Relaxed crystal structures

Na2PdSb2 (Cmcm), relaxed in r2SCAN+rVV10:
{"group": "Cmcm", "cell": {"a": 6.535, "b": 13.672, "c": 5.853}, "sites": [["Na", "4c", 0, 0.1888, 0.25], ["Na", "4c", 0, 0.5859, 0.25], ["Pd", "4a", 0, 0, 0], ["Sb", "8g", 0.2173, 0.8747, 0.25]]}

KPdTlAs2 (Cmcm), relaxed in r2SCAN+rVV10:
{"group": "Cmcm", "cell": {"a": 6.458, "b": 12.836, "c": 6.369}, "sites": [["Tl", "4c", 0, 0.1936, 0.25], ["K", "4c", 0, 0.601, 0.25], ["Pd", "4a", 0, 0, 0], ["As", "8g", 0.1862, 0.8798, 0.25]]}

KPdTlAs2 (Cmcm), relaxed in r2SCAN+rVV10:
{"group": "Cmcm", "cell": {"a": 5.917, "b": 14.969, "c": 6.066}, "sites": [["K", "4c", 0, 0.2036, 0.25], ["Tl", "4c", 0, 0.5733, 0.25], ["Pd", "4a", 0, 0, 0], ["As", "8g", 0.2035, 0.8937, 0.25]]}

Tl2PdSe2 (Cmcm), relaxed in r2SCAN+rVV10:
{"group": "Cmcm", "cell": {"a": 7.342, "b": 12.418, "c": 5.804}, "sites": [["Tl", "4c", 0, 0.2088, 0.25], ["Tl", "4c", 0, 0.5971, 0.25], ["Pd", "4a", 0, 0, 0], ["Se", "8g", 0.2314, 0.9112, 0.25]]}

KPdAgAs2 (Cmcm), relaxed in r2SCAN+rVV10:
{"group": "Cmcm", "cell": {"a": 6.241, "b": 11.923, "c": 5.913}, "sites": [["Ag", "4c", 0, 0.2049, 0.25], ["K", "4c", 0, 0.5998, 0.25], ["Pd", "4a", 0, 0, 0], ["As", "8g", 0.1937, 0.8645, 0.25]]}

KLiPdSb2 (Cmcm), relaxed in r2SCAN+rVV10:
{"group": "Cmcm", "cell": {"a": 6.78, "b": 12.697, "c": 5.979}, "sites": [["Li", "4c", 0, 0.1828, 0.25], ["K", "4c", 0, 0.6013, 0.25], ["Pd", "4a", 0, 0, 0], ["Sb", "8g", 0.2066, 0.8652, 0.25]]}

KLiPdAs2 (Cmcm), relaxed in r2SCAN+rVV10:
{"group": "Cmcm", "cell": {"a": 6.244, "b": 12.021, "c": 5.796}, "sites": [["Li", "4c", 0, 0.1986, 0.25], ["K", "4c", 0, 0.5975, 0.25], ["Pd", "4a", 0, 0, 0], ["As", "8g", 0.1927, 0.8631, 0.25]]}

NaLiPdP2 (Cmcm), relaxed in r2SCAN+rVV10:
{"group": "Cmcm", "cell": {"a": 5.717, "b": 11.31, "c": 5.649}, "sites": [["Li", "4c", 0, 0.2044, 0.25], ["Na", "4c", 0, 0.593, 0.25], ["Pd", "4a", 0, 0, 0], ["P", "8g", 0.1896, 0.8592, 0.25]]}

RbLiPdAs2 (Cmcm), relaxed in r2SCAN:
{"group": "Cmcm", "cell": {"a": 6.543, "b": 12.278, "c": 5.885}, "sites": [["Li", "4c", 0, 0.1972, 0.25], ["Rb", "4c", 0, 0.5977, 0.25], ["Pd", "4a", 0, 0, 0], ["As", "8g", 0.1837, 0.8664, 0.25]]}
